Relaxed point defects in La2Zn2AsSbO2 (P4mm)

Each is one defect in a periodic cell, named by the atoms that it adds and removes. Nearby atoms may have rearranged, and its site needn't be the most stable one. Unless it was free, the lattice is the bulk crystal's, which may come from another functional.

One O vacancy (As8La16O15Sb8Zn16, charge +1, atomic moments summing to 0.4 μB), loosely relaxed in r2SCAN:
63
Lattice="-8.316 -8.316 0 8.316 -8.316 0 0 -8.316 9.3668" pbc="T T T"
O -2.071 -8.314 0.001
La -0.106 -16.631 1.231
La -4.16 -12.474 1.177
La 0 -12.471 1.174
La 4.155 -12.472 1.174
La -4.045 -8.316 1.25
La 0.022 -8.314 1.183
La 4.14 -8.316 1.182
La -0.001 -4.159 1.175
As 2.081 -14.581 2.889
As -6.234 -10.365 2.887
As 2.078 -10.394 2.945
As 2.079 -6.236 2.946
As -2.093 -14.57 2.965
As -2.072 -10.392 2.955
As 6.226 -10.378 2.963
As -2.072 -6.24 2.956
Zn 0.026 -18.692 4.436
Zn 0.023 -14.566 4.437
Zn 4.148 -14.559 4.439
Zn -4.169 -10.384 4.438
Zn -2.106 -16.633 4.549
Zn 2.085 -16.631 4.466
Zn -4.176 -14.569 4.486
Zn -6.238 -12.45 4.453
Zn -2.081 -12.479 4.483
Zn 2.077 -12.497 4.452
Zn 6.236 -12.468 4.483
Zn 0.02 -10.383 4.477
Zn 4.142 -10.374 4.483
Zn -2.054 -8.316 4.527
Zn 2.079 -8.316 4.489
Zn 0.021 -6.245 4.479
Sb 0.005 -20.772 6.18
Sb 0.012 -16.629 6.193
Sb 4.158 -16.631 6.191
Sb -4.164 -12.46 6.182
Sb 0.005 -12.485 6.181
Sb 4.151 -12.479 6.182
Sb 0.032 -8.315 6.241
Sb -4.197 -16.632 6.254
La -6.23 -14.468 8.124
La 2.087 -10.475 8.125
La -2.073 -18.706 8.172
La 2.084 -18.695 8.163
La -2.074 -14.555 8.171
La 2.085 -14.564 8.163
La 6.237 -14.552 8.167
La -2.078 -10.393 8.168
O 0.028 -22.904 9.349
O -2.077 -20.788 9.346
O 2.082 -20.787 9.333
O -4.196 -18.669 9.342
O -0.003 -18.711 9.346
O 4.158 -18.713 9.342
O 2.084 -16.63 9.347
O -4.197 -14.591 9.34
O -0.002 -14.548 9.345
O 4.159 -14.548 9.344
O -2.076 -12.474 9.346
O 2.082 -12.473 9.333
O 0.029 -10.357 9.347
O 6.233 -16.631 9.358

One As vacancy (As7La16O16Sb8Zn16, charge -3), loosely relaxed in r2SCAN:
63
Lattice="-8.316 -8.316 0 8.316 -8.316 0 0 -8.316 9.3668" pbc="T T T"
O -2.116 -12.459 0.003
O 2.045 -12.47 0.029
O -4.188 -10.371 0.025
O -0.037 -10.382 0.021
O 4.132 -10.409 0.017
O -6.273 -8.313 0.035
O -2.125 -8.298 0.006
O -0.051 -6.232 0.003
O -0.033 -2.089 0.009
O -4.212 -6.234 0.098
La -0.061 -16.612 1.235
La -4.196 -12.486 1.196
La -0.055 -12.491 1.242
La -0.033 -8.314 1.203
La 4.119 -8.296 1.196
La -0.034 -4.151 1.198
La 4.106 -12.445 1.258
La -4.21 -8.338 1.262
As -2.191 -14.546 2.902
As 1.989 -6.223 2.93
Zn 1.704 -14.548 2.987
As -6.238 -10.488 2.973
As -2.089 -10.38 3.027
As 6.226 -10.388 3.024
As 2.08 -10.259 2.966
As -2.157 -6.227 3.022
Zn 2.126 -16.556 4.333
Zn 3.875 -14.55 4.345
Zn 2.166 -12.52 4.276
Zn -4.203 -14.553 4.387
Zn 0.013 -18.698 4.532
Zn -1.968 -16.452 4.517
Zn -1.964 -12.647 4.525
Zn -6.242 -12.51 4.5
Zn -4.169 -10.397 4.527
Zn 0.02 -10.409 4.533
Zn 4.144 -10.389 4.525
Zn 2.064 -8.249 4.516
Zn -0.054 -6.239 4.471
Zn 6.195 -12.481 4.577
Zn -2.136 -8.289 4.577
Sb 0.115 -12.541 6.115
Sb 0.014 -20.82 6.235
Sb -4.153 -16.586 6.208
Sb 0.075 -16.59 6.155
Sb -4.148 -12.517 6.207
Sb -0.002 -8.292 6.239
Sb 4.15 -16.68 6.295
Sb 4.154 -12.432 6.287
La 2.036 -14.551 8.123
La -2.103 -18.701 8.189
La 2.041 -18.701 8.192
La -6.271 -14.553 8.246
La -2.111 -14.552 8.196
La 6.195 -14.549 8.161
La -2.099 -10.399 8.186
La 2.044 -10.4 8.191
O -0.067 -22.865 9.32
O 4.101 -14.548 9.326
O 2.039 -16.625 9.362
O 6.198 -16.639 9.365
O -2.12 -12.484 9.361
O 2.04 -12.474 9.363

One As vacancy (As7La16O16Sb8Zn16, charge +1), loosely relaxed in r2SCAN:
63
Lattice="-8.316 -8.316 0 8.316 -8.316 0 0 -8.316 9.3668" pbc="T T T"
O 0.008 -14.549 0.034
O 2.087 -12.482 0.041
O -6.229 -8.301 0.041
O 2.082 -8.316 0.015
O -4.163 -6.233 0.038
O -0.013 -6.232 0.011
O 4.161 -6.232 0.013
O 2.084 -4.145 0.012
La -0.031 -16.663 1.172
La -4.147 -12.461 1.198
La -0.032 -12.435 1.173
La 4.196 -12.442 1.179
La -4.119 -8.342 1.178
La -0.012 -8.318 1.189
La 4.169 -8.319 1.196
La -0.009 -4.145 1.186
As 2.075 -10.455 2.949
As -2.177 -6.234 2.944
As -1.983 -14.551 2.961
As -2.065 -10.393 2.962
As 6.251 -10.387 2.958
As -6.239 -10.322 2.954
As 2.078 -6.234 2.99
Zn 2.08 -16.445 4.325
Zn 3.968 -14.551 4.335
Zn 2.079 -12.652 4.321
Zn 0.166 -14.548 4.375
Zn 4.153 -10.397 4.447
Zn 0.022 -18.699 4.474
Zn -2.053 -16.616 4.507
Zn -4.117 -14.55 4.493
Zn -6.234 -12.453 4.522
Zn -2.052 -12.485 4.506
Zn 6.222 -12.482 4.489
Zn -4.162 -10.385 4.451
Zn 0.024 -10.397 4.475
Zn -2.093 -8.3 4.49
Zn 2.081 -8.329 4.526
Zn -0.036 -6.234 4.488
Sb 0.074 -16.584 6.148
Sb 4.099 -16.589 6.133
Sb 4.092 -12.516 6.132
Sb -0.01 -20.781 6.206
Sb -4.137 -16.633 6.205
Sb -4.142 -12.462 6.206
Sb 0.08 -12.512 6.151
Sb -0.015 -8.316 6.21
La -2.08 -18.708 8.141
La -2.081 -10.387 8.138
La 2.091 -18.7 8.187
La -6.232 -14.55 8.209
La -2.065 -14.547 8.169
La 2.085 -14.547 8.216
La 6.229 -14.549 8.181
La 2.088 -10.395 8.182
O -2.087 -20.778 9.331
O -4.144 -18.717 9.336
O -0.013 -18.7 9.331
O 4.175 -18.697 9.339
O -2.071 -16.641 9.315
O 6.229 -16.635 9.33
O -2.07 -12.453 9.317
O -0.014 -10.396 9.327

One As vacancy (As7La16O16Sb8Zn16, charge -1), relaxed in r2SCAN:
63
Lattice="-8.316 -8.316 0 8.316 -8.316 0 0 -8.316 9.3668" pbc="T T T"
O -0.005 -14.551 0.033
O 2.079 -8.311 0.001
O 2.08 -4.15 0.001
O 2.082 -12.489 0.068
O -6.234 -8.291 0.069
O -4.163 -6.233 0.053
La -0.044 -16.639 1.211
La -4.154 -12.481 1.198
La -0.044 -12.465 1.21
La 4.2 -12.462 1.215
La -4.118 -8.319 1.218
La -0.007 -8.302 1.199
La 4.161 -8.303 1.194
La -0.006 -4.163 1.2
As -2.166 -14.551 2.924
As -2.021 -6.231 2.949
As -6.238 -10.356 2.985
As -2.072 -10.389 2.995
As 2.087 -10.423 2.977
As 6.241 -10.391 3
As 2.069 -6.237 2.978
Zn 0.358 -14.558 3.932
Zn 3.848 -14.528 4.03
Zn 2.075 -16.468 4.32
Zn 2.126 -12.619 4.325
Zn -4.165 -14.55 4.438
Zn 0.002 -6.237 4.444
Zn 0.011 -18.691 4.527
Zn -2.048 -16.554 4.499
Zn -6.236 -12.473 4.534
Zn -2.048 -12.545 4.494
Zn 6.207 -12.528 4.522
Zn -4.158 -10.373 4.51
Zn 0.018 -10.415 4.519
Zn 4.16 -10.4 4.526
Zn -2.107 -8.255 4.513
Zn 2.078 -8.316 4.537
Sb 0.044 -16.553 6.142
Sb 4.114 -16.566 6.146
Sb 0.067 -12.569 6.111
Sb 0.005 -20.802 6.229
Sb -4.15 -16.608 6.225
Sb -4.147 -12.476 6.222
Sb 4.131 -12.507 6.191
Sb -0.005 -8.309 6.229
La -2.076 -18.709 8.163
La 2.083 -18.707 8.206
La 6.227 -14.551 8.166
La -6.232 -14.548 8.229
La -2.06 -14.549 8.167
La 2.083 -14.547 8.165
La -2.076 -10.391 8.161
La 2.088 -10.386 8.203
O -2.087 -20.78 9.346
O -2.068 -16.63 9.344
O 6.228 -16.638 9.34
O 4.151 -14.549 9.349
O -2.064 -12.465 9.338
O -0.009 -10.398 9.346
O -4.149 -18.703 9.364
O -0.009 -18.705 9.356
O 4.168 -18.708 9.354
O -0.004 -14.547 9.354

One As vacancy (As7La16O16Sb8Zn16, charge -2, atomic moments summing to 0.5 μB), relaxed in r2SCAN:
63
Lattice="-8.316 -8.316 0 8.316 -8.316 0 0 -8.316 9.3668" pbc="T T T"
O 2.045 -12.472 0.038
O -4.185 -10.374 0.019
O -0.035 -10.376 0.008
O 4.132 -10.408 0.017
O -6.271 -8.311 0.039
O 2.042 -8.31 0.003
O -0.048 -6.233 0.005
O 2.042 -4.155 0
O -0.033 -2.091 0.004
O -4.209 -6.233 0.097
La -0.073 -16.607 1.226
La -4.189 -12.489 1.199
La -0.072 -12.492 1.227
La 4.122 -12.447 1.243
La -4.194 -8.335 1.245
La -0.039 -8.313 1.201
La 4.128 -8.295 1.197
La -0.038 -4.152 1.2
As -2.196 -14.548 2.891
As -6.234 -10.456 2.985
As -2.092 -10.382 3.007
As 6.225 -10.399 3.008
As 2.081 -10.317 2.983
As -2.161 -6.232 3.014
As 1.986 -6.23 2.959
Zn 1.625 -14.549 3.064
Zn 3.883 -14.549 4.349
Zn 2.165 -16.588 4.387
Zn -4.197 -14.55 4.391
Zn 2.167 -12.504 4.377
Zn 0.008 -18.688 4.513
Zn -1.987 -16.47 4.483
Zn -1.987 -12.631 4.486
Zn -6.244 -12.503 4.531
Zn -4.154 -10.395 4.531
Zn 0.008 -10.41 4.516
Zn 4.161 -10.387 4.527
Zn 2.07 -8.271 4.533
Zn -0.063 -6.232 4.471
Zn 6.195 -12.486 4.557
Zn -2.123 -8.295 4.554
Sb 0.087 -16.532 6.095
Sb 0.094 -12.569 6.093
Sb -0.001 -20.797 6.234
Sb -4.141 -16.595 6.208
Sb -4.141 -12.506 6.21
Sb -0.004 -8.301 6.236
Sb 4.164 -16.656 6.285
Sb 4.161 -12.443 6.284
La 2.041 -14.55 8.148
La -2.103 -18.699 8.188
La 2.047 -18.701 8.197
La -6.265 -14.55 8.242
La -2.11 -14.55 8.194
La 6.191 -14.549 8.165
La -2.103 -10.4 8.188
La 2.049 -10.395 8.194
O -0.067 -22.865 9.314
O 4.101 -14.549 9.333
O -2.121 -20.772 9.357
O -2.119 -16.617 9.362
O 6.196 -16.643 9.355
O -2.117 -12.482 9.359

One Sb vacancy (As8La16O16Sb7Zn16, charge +1), relaxed in r2SCAN:
63
Lattice="-8.316 -8.316 0 8.316 -8.316 0 0 -8.316 9.3668" pbc="T T T"
La -0.002 -16.633 1.162
La -4.156 -12.475 1.208
La -0.002 -12.485 1.179
La 4.161 -12.473 1.208
La -4.161 -8.318 1.176
La -0.007 -8.318 1.171
La 4.163 -8.318 1.18
La -0.007 -4.147 1.181
As -2.057 -14.565 2.947
As 2.052 -14.583 2.939
As -6.266 -10.367 2.941
As -2.076 -10.396 2.949
As 2.083 -10.4 2.944
As 6.259 -10.388 2.949
As -2.079 -6.238 2.949
As 2.084 -6.236 2.945
Zn 4.143 -14.562 4.444
Zn 0.009 -10.453 4.44
Zn -4.171 -10.388 4.443
Zn 0.009 -6.184 4.439
Zn -0.002 -18.491 4.505
Zn -1.836 -16.634 4.506
Zn 1.845 -16.632 4.489
Zn -0.002 -14.776 4.506
Zn -4.134 -14.558 4.454
Zn -6.236 -12.451 4.462
Zn -2.078 -12.498 4.478
Zn 2.079 -12.502 4.464
Zn 6.236 -12.456 4.48
Zn 4.181 -10.394 4.455
Zn -2.133 -8.317 4.467
Zn 2.139 -8.318 4.463
Sb 0.007 -20.645 6.168
Sb -3.986 -16.635 6.173
Sb 3.982 -16.633 6.167
Sb 0.006 -12.625 6.171
Sb -4.161 -12.471 6.181
Sb 4.153 -12.479 6.183
Sb 0.005 -8.318 6.156
La -2.106 -18.739 8.188
La 2.106 -18.742 8.202
La -6.23 -14.545 8.171
La -2.105 -14.529 8.188
La 2.106 -14.524 8.202
La 6.234 -14.55 8.165
La -2.083 -10.399 8.166
La 2.087 -10.403 8.174
O -0.004 -22.863 9.321
O -0.007 -18.694 9.3
O -6.222 -16.631 9.319
O -2.062 -16.634 9.301
O 2.064 -16.632 9.311
O 6.232 -16.632 9.326
O -0.007 -14.57 9.304
O -0.004 -10.402 9.32
O -2.086 -20.797 9.357
O 2.091 -20.796 9.364
O -4.16 -18.724 9.364
O 4.164 -18.716 9.358
O 4.164 -14.55 9.36
O -4.16 -14.542 9.364
O -2.087 -12.468 9.355
O 2.088 -12.469 9.365

One La vacancy (As8La15O16Sb8Zn16, charge -3), relaxed in r2SCAN:
63
Lattice="-8.316 -8.316 0 8.316 -8.316 0 0 -8.316 9.3668" pbc="T T T"
O -2.102 -12.439 0.014
O 2.102 -12.438 0.018
O -4.127 -10.417 0.011
O 4.12 -10.419 0.012
O -4.127 -6.212 0.009
O 4.12 -6.211 0.013
O -2.103 -4.191 0.013
O 2.102 -4.19 0.017
La -4.161 -12.472 1.201
La -0.003 -12.517 1.18
La 4.153 -12.473 1.2
La -4.202 -8.315 1.181
La -0.002 -8.315 1.187
La 4.197 -8.316 1.182
La -0.005 -4.113 1.178
As -2.096 -14.535 2.901
As 2.115 -14.529 2.91
As -6.205 -10.42 2.908
As 6.218 -10.416 2.901
As -2.066 -10.387 2.983
As 2.072 -10.384 2.974
As -2.067 -6.243 2.983
As 2.072 -6.246 2.973
Zn 0.007 -18.693 4.356
Zn -2.05 -16.632 4.381
Zn 2.057 -16.633 4.387
Zn 0.01 -14.568 4.357
Zn -4.126 -14.532 4.45
Zn 4.144 -14.524 4.465
Zn -6.207 -12.451 4.483
Zn -2.101 -12.509 4.484
Zn 2.109 -12.497 4.483
Zn 6.213 -12.44 4.486
Zn -4.173 -10.423 4.464
Zn 0.011 -10.402 4.493
Zn 4.188 -10.415 4.453
Zn -2.084 -8.315 4.529
Zn 2.089 -8.314 4.524
Zn 0.01 -6.223 4.493
Sb 0.003 -16.628 6.142
Sb 0.002 -20.741 6.165
Sb -4.098 -16.631 6.159
Sb 4.106 -16.632 6.167
Sb -4.158 -12.484 6.245
Sb 0.004 -12.518 6.165
Sb 4.157 -12.462 6.248
Sb 0.005 -8.312 6.225
La -2.088 -18.72 8.201
La 2.092 -18.722 8.202
La -6.279 -14.594 8.244
La 6.278 -14.593 8.245
La -2.087 -14.541 8.198
La 2.091 -14.539 8.202
La -2.038 -10.353 8.243
La 2.037 -10.351 8.245
O -0.001 -22.628 9.197
O -5.992 -16.63 9.196
O 5.993 -16.632 9.195
O -0.002 -10.634 9.194
O -0.004 -18.699 9.363
O -2.066 -16.629 9.364
O 2.069 -16.63 9.365
O -0.004 -14.563 9.362

One Zn vacancy (As8La16O16Sb8Zn15, charge -2), loosely relaxed in r2SCAN:
63
Lattice="-8.316 -8.316 0 8.316 -8.316 0 0 -8.316 9.3668" pbc="T T T"
La 0.01 -16.631 1.214
La -4.176 -12.474 1.177
La 0.005 -12.472 1.177
La 4.145 -12.47 1.18
La -4.18 -8.316 1.227
La -0.016 -8.316 1.179
La 4.163 -8.318 1.174
La 0.002 -4.156 1.178
As 2.082 -14.458 2.877
As -6.23 -10.491 2.878
As 2.08 -10.354 2.93
As 2.085 -6.277 2.929
As -2.058 -14.561 2.975
As -2.1 -10.388 2.973
As 6.26 -10.381 2.976
As -2.096 -6.244 2.97
Zn -4.144 -14.555 4.449
Zn -6.236 -12.488 4.423
Zn 2.078 -12.46 4.422
Zn -0.003 -10.394 4.441
Zn 4.171 -10.389 4.448
Zn -0.002 -6.239 4.44
Zn 0.172 -18.608 4.458
Zn 0.168 -14.65 4.46
Zn 4.009 -14.645 4.459
Zn -2.08 -12.472 4.492
Zn 6.235 -12.473 4.489
Zn -4.307 -10.297 4.466
Zn 2.078 -8.315 4.466
Zn -2.029 -16.63 4.566
Zn -2.133 -8.315 4.562
Sb 0.014 -20.794 6.172
Sb -4.185 -16.627 6.2
Sb 0.074 -16.624 6.208
Sb 4.087 -16.626 6.209
Sb -4.169 -12.474 6.181
Sb 0.016 -12.473 6.178
Sb 4.141 -12.473 6.181
Sb 0.02 -8.319 6.195
La 2.076 -18.694 8.132
La 2.08 -14.568 8.132
La -2.075 -18.695 8.154
La -2.079 -14.569 8.151
La 6.232 -14.564 8.153
La -6.236 -14.544 8.177
La -2.081 -10.381 8.156
La 2.08 -10.4 8.181
O -0.009 -22.87 9.346
O -2.08 -20.788 9.337
O 2.08 -20.771 9.324
O -0.011 -18.705 9.346
O 4.155 -18.707 9.337
O -0.011 -14.556 9.341
O 4.156 -14.556 9.342
O -2.079 -12.476 9.332
O 2.076 -12.491 9.321
O -0.008 -10.391 9.347
O -4.159 -18.706 9.351
O -6.234 -16.629 9.365
O -2.1 -16.63 9.363
O 2.077 -16.63 9.354
O 6.254 -16.63 9.359
O -4.161 -14.555 9.352

One interstitial As atom (As9La16O16Sb8Zn16, charge +1), loosely relaxed in r2SCAN:
65
Lattice="-8.316 -8.316 0 8.316 -8.316 0 0 -8.316 9.3668" pbc="T T T"
O -4.172 -10.379 0.032
O 0.01 -6.243 0.005
O 0.011 -2.071 0.029
O -0.034 -14.539 0.135
O -2.078 -12.479 0.068
O 0.011 -10.387 0.056
O 4.141 -10.385 0.054
O -6.236 -8.329 0.144
O -2.068 -8.321 0.089
O 6.231 -8.321 0.092
O -4.131 -6.229 0.146
O -2.078 -4.161 0.069
O 2.081 -12.379 0.169
La -4.19 -12.467 1.201
La 0.002 -8.296 1.2
La 4.151 -8.295 1.192
La 0.027 -4.147 1.202
La -0.006 -16.653 1.274
La -0.036 -12.437 1.313
La 4.189 -12.436 1.314
La -4.155 -8.341 1.281
As -2.065 -14.441 2.934
As -2.125 -10.438 2.928
As 6.29 -10.436 2.921
As -2.092 -6.128 2.937
As 2.081 -6.121 2.885
As 2.077 -14.521 3.033
As -6.231 -10.412 3.031
As 2.081 -10.444 3.018
Zn 2.099 -8.269 3.937
Zn -1.968 -16.587 4.159
Zn -2.178 -8.274 4.169
Zn 0.008 -18.826 4.515
Zn 2.082 -16.639 4.506
Zn -4.088 -14.564 4.502
Zn 0 -14.549 4.522
Zn 4.169 -14.548 4.517
Zn -4.149 -10.506 4.525
Zn -0.069 -10.494 4.487
Zn 4.248 -10.503 4.488
Zn -0.054 -6.246 4.498
Zn -6.234 -12.51 4.591
Zn -2.096 -12.465 4.598
Zn 6.26 -12.468 4.596
Zn 2.08 -12.502 4.662
Sb -3.669 -16.793 6.214
Sb -0.102 -16.691 6.182
Sb 4.261 -16.685 6.188
Sb -0.483 -8.479 6.222
As 2.081 -7.807 6.185
Sb 0.023 -20.88 6.289
Sb -4.177 -12.565 6.291
Sb -0.021 -12.512 6.287
Sb 4.184 -12.516 6.286
La 2.079 -14.546 8.194
La 2.08 -10.346 8.231
La -2.056 -18.748 8.296
La 2.08 -18.731 8.253
La -2.086 -14.553 8.292
La 6.252 -14.555 8.287
La -2.096 -10.432 8.295
La -6.232 -14.467 8.492
O 2.082 -12.468 9.347
O 2.079 -16.631 9.353
O 4.141 -14.556 9.366

One interstitial As atom (As9La16O16Sb8Zn16, charge +3), loosely relaxed in r2SCAN:
65
Lattice="-8.316 -8.316 0 8.316 -8.316 0 0 -8.316 9.3668" pbc="T T T"
La -0.006 -16.625 1.112
La -4.151 -12.452 1.134
La -0.02 -12.431 1.116
La 4.173 -12.431 1.112
La -4.153 -8.31 1.105
La -0.002 -8.305 1.102
La 4.16 -8.31 1.113
La -0.009 -4.136 1.132
As -2.196 -14.515 2.789
As -6.24 -10.475 2.779
As -2.051 -10.372 2.815
As 6.206 -10.38 2.817
As 2.075 -10.217 2.818
As -1.954 -6.204 2.776
As 2.075 -6.196 2.886
As 2.083 -14.442 2.964
Zn 4.476 -14.478 4.246
Zn -0.088 -18.848 4.275
Zn -2.177 -16.62 4.283
Zn -0.355 -14.475 4.314
Zn 2.074 -12.175 4.299
Zn -4.07 -10.531 4.275
Zn -1.987 -8.29 4.278
Zn -4.198 -14.551 4.415
Zn -6.238 -12.509 4.433
Zn -2.11 -12.424 4.405
Zn 6.264 -12.44 4.4
Zn 0.007 -10.359 4.353
Zn 4.151 -10.366 4.357
Zn 2.076 -8.239 4.424
Zn 0.044 -6.233 4.423
Zn 2.077 -17.504 4.751
As 2.077 -14.962 5.346
Sb -0.058 -16.676 6.025
Sb 4.217 -16.67 6.018
Sb -0.021 -20.781 6.142
Sb -4.12 -16.658 6.132
Sb -4.137 -12.467 6.143
Sb 0.014 -12.488 6.069
Sb 4.144 -12.511 6.058
Sb -0.045 -8.342 6.135
La -2.099 -18.715 8.144
La -6.237 -14.544 8.118
La -2.096 -14.536 8.15
La -2.05 -10.397 8.141
La 2.082 -10.372 8.123
La 2.083 -18.731 8.167
La 6.262 -14.536 8.153
La 2.091 -14.496 8.284
O 0.014 -22.853 9.324
O -2.077 -20.775 9.29
O 2.081 -20.804 9.341
O -4.172 -18.696 9.284
O -0.009 -18.701 9.269
O 4.164 -18.699 9.269
O -6.235 -16.608 9.297
O -2.085 -16.623 9.274
O 2.085 -16.633 9.279
O 6.25 -16.621 9.28
O -4.18 -14.535 9.317
O -0.026 -14.532 9.292
O 4.182 -14.534 9.319
O -2.079 -12.456 9.285
O 2.082 -12.42 9.327
O 0.009 -10.378 9.286

One interstitial As atom (As9La16O16Sb8Zn16, charge -1), loosely relaxed in r2SCAN:
65
Lattice="-8.316 -8.316 0 8.316 -8.316 0 0 -8.316 9.3668" pbc="T T T"
O -2.052 -12.497 0.086
O -4.204 -10.38 0.072
O 0.041 -10.409 0.076
O -2.096 -8.295 0.101
La -0.082 -16.712 1.017
La 4.227 -12.394 0.988
La 4.133 -8.301 1.106
La 0.014 -4.173 1.113
La -4.196 -12.504 1.199
La 0.094 -12.511 1.229
La -4.262 -8.287 1.221
La 0.031 -8.288 1.211
As -2.189 -14.583 2.906
As -2.082 -10.397 2.917
As 6.234 -10.399 2.874
As -1.959 -6.212 2.917
As 2.091 -6.24 2.875
As -6.269 -10.557 2.995
As 2.112 -10.241 2.992
As 1.55 -15.587 3.135
As 2.611 -13.52 3.142
Zn -0.043 -18.767 4.436
Zn -2.127 -16.67 4.427
Zn -4.2 -14.542 4.431
Zn -6.235 -12.58 4.437
Zn -2.12 -12.487 4.389
Zn 6.286 -12.438 4.431
Zn -4.148 -10.392 4.443
Zn -0.002 -10.392 4.436
Zn 4.204 -10.338 4.438
Zn -2.046 -8.302 4.396
Zn 2.082 -8.213 4.437
Zn 0.07 -6.242 4.428
Zn -0.243 -14.726 4.568
Zn 4.409 -14.378 4.576
Zn 2.033 -17.042 4.921
Zn 2.124 -12.059 4.928
Sb 0.003 -20.825 6.192
Sb -4.156 -16.594 6.191
Sb 4.239 -16.551 6.172
Sb -0.087 -12.554 6.162
Sb -4.149 -12.462 6.18
Sb -0.007 -8.325 6.175
Sb -0.204 -16.805 6.337
Sb 4.358 -12.303 6.341
La -2.075 -10.396 8.028
La 2.032 -18.703 8.127
La -6.237 -14.555 8.123
La 2.079 -14.551 8.095
La 2.118 -10.4 8.133
La -2.083 -14.612 8.186
La 6.253 -14.499 8.18
La -2.072 -18.709 8.346
O 4.148 -18.652 9.218
O 6.187 -16.638 9.234
O -2.014 -12.486 9.247
O -0.004 -10.444 9.22
O 0.018 -22.863 9.336
O 2.074 -20.778 9.258
O -6.241 -16.647 9.265
O 2.071 -16.615 9.29
O -4.187 -14.564 9.33
O 0.02 -14.571 9.309
O 4.132 -14.537 9.301
O 2.086 -12.487 9.291

One interstitial Sb atom (As8La16O16Sb9Zn16, charge +1), loosely relaxed in r2SCAN:
65
Lattice="-8.316 -8.316 0 8.316 -8.316 0 0 -8.316 9.3668" pbc="T T T"
La -0.073 -16.639 1.11
La -4.182 -12.485 1.1
La -0.07 -12.471 1.107
La 4.147 -12.461 1.103
La -4.17 -8.328 1.109
La -0.024 -8.33 1.126
La 4.136 -8.309 1.099
La -0.024 -4.138 1.121
As -1.854 -6.213 2.745
As -2.214 -14.551 2.843
As -6.298 -10.502 2.802
As -2.081 -10.44 2.806
As 6.236 -10.359 2.806
As 2.021 -10.29 2.791
As 2.093 -6.243 2.825
Sb 1.951 -14.552 2.907
Zn -4.195 -10.575 4.212
Zn 4.128 -10.227 4.203
Zn -0.043 -18.736 4.402
Zn 2.01 -16.96 4.436
Zn -2.128 -16.626 4.387
Zn -4.216 -14.558 4.413
Zn -6.258 -12.536 4.382
Zn -2.133 -12.492 4.4
Zn 6.271 -12.325 4.392
Zn 2.007 -12.132 4.432
Zn -0.03 -10.388 4.395
Zn -2.013 -8.547 4.428
Zn 2.072 -8.266 4.379
Zn 0.102 -6.247 4.398
Zn 5.008 -14.662 4.467
Zn -0.306 -14.557 4.464
As 2.972 -14.5 5.391
Sb -0.008 -20.803 6.126
Sb 4.175 -16.946 6.092
Sb -0.053 -16.661 6.128
Sb -4.18 -16.642 6.118
Sb -4.191 -12.475 6.119
Sb -0.053 -12.452 6.131
Sb 4.169 -12.141 6.096
Sb 0.013 -8.315 6.13
La -2.089 -18.684 8.129
La 2.048 -18.743 8.138
La -6.253 -14.553 8.121
La -2.111 -14.554 8.107
La 6.225 -14.553 8.104
La -2.09 -10.423 8.123
La 2.054 -10.365 8.144
La 2.004 -14.556 8.209
O 4.141 -14.555 9.245
O -0.043 -22.871 9.284
O -2.109 -20.799 9.258
O 2.053 -20.811 9.307
O -4.184 -18.7 9.301
O -0.033 -18.718 9.287
O 4.129 -18.72 9.292
O 2.049 -16.652 9.29
O -6.261 -16.609 9.315
O -2.102 -16.626 9.292
O 6.208 -16.624 9.257
O -4.179 -14.554 9.277
O -0.069 -14.553 9.294
O -2.103 -12.479 9.285
O 2.05 -12.457 9.291
O -0.034 -10.386 9.284

One interstitial Sb atom (As8La16O16Sb9Zn16, charge +3), loosely relaxed in r2SCAN:
65
Lattice="-8.316 -8.316 0 8.316 -8.316 0 0 -8.316 9.3668" pbc="T T T"
La -0.024 -16.642 1.078
La -4.144 -12.442 1.144
La -0.036 -12.419 1.103
La 4.187 -12.42 1.101
La -4.139 -8.325 1.074
La -0.011 -8.312 1.111
La 4.164 -8.316 1.117
La -0.018 -4.128 1.136
As -2.204 -14.511 2.79
As -6.239 -10.484 2.77
As -2.051 -10.367 2.819
As 6.209 -10.374 2.819
As 2.075 -10.212 2.831
As -1.95 -6.198 2.781
Sb 2.079 -14.5 2.883
As 2.076 -6.198 2.865
Zn -0.082 -18.849 4.272
Zn -2.172 -16.609 4.279
Zn 4.535 -14.486 4.332
Zn -4.073 -10.532 4.273
Zn -1.992 -8.285 4.276
Zn -4.205 -14.549 4.39
Zn -0.394 -14.488 4.359
Zn -6.238 -12.514 4.421
Zn -2.107 -12.42 4.402
Zn 6.26 -12.427 4.399
Zn 2.076 -12.116 4.376
Zn -0.002 -10.354 4.365
Zn 4.162 -10.357 4.367
Zn 2.078 -8.23 4.415
Zn 0.051 -6.234 4.391
Zn 2.078 -17.482 4.715
As 2.069 -15.003 5.446
Sb 4.222 -16.692 6.047
Sb -0.019 -20.791 6.131
Sb -0.065 -16.7 6.054
Sb -4.116 -16.646 6.128
Sb -4.14 -12.473 6.134
Sb 0.012 -12.491 6.084
Sb 4.146 -12.497 6.084
Sb -0.045 -8.332 6.13
La -2.097 -18.722 8.118
La -6.236 -14.539 8.121
La -2.093 -14.535 8.145
La 6.253 -14.537 8.146
La -2.056 -10.405 8.116
La 2.083 -10.379 8.112
La 2.08 -18.724 8.155
La 2.089 -14.494 8.315
O 0.004 -22.85 9.306
O -2.081 -20.773 9.283
O 2.08 -20.791 9.335
O -4.165 -18.706 9.267
O -0.011 -18.7 9.262
O 4.163 -18.699 9.263
O -6.235 -16.619 9.271
O -2.076 -16.629 9.257
O 2.081 -16.638 9.297
O 6.237 -16.628 9.259
O -4.173 -14.534 9.304
O -0.033 -14.533 9.312
O 4.184 -14.532 9.336
O -2.077 -12.454 9.279
O 2.082 -12.414 9.343
O 0.001 -10.389 9.265
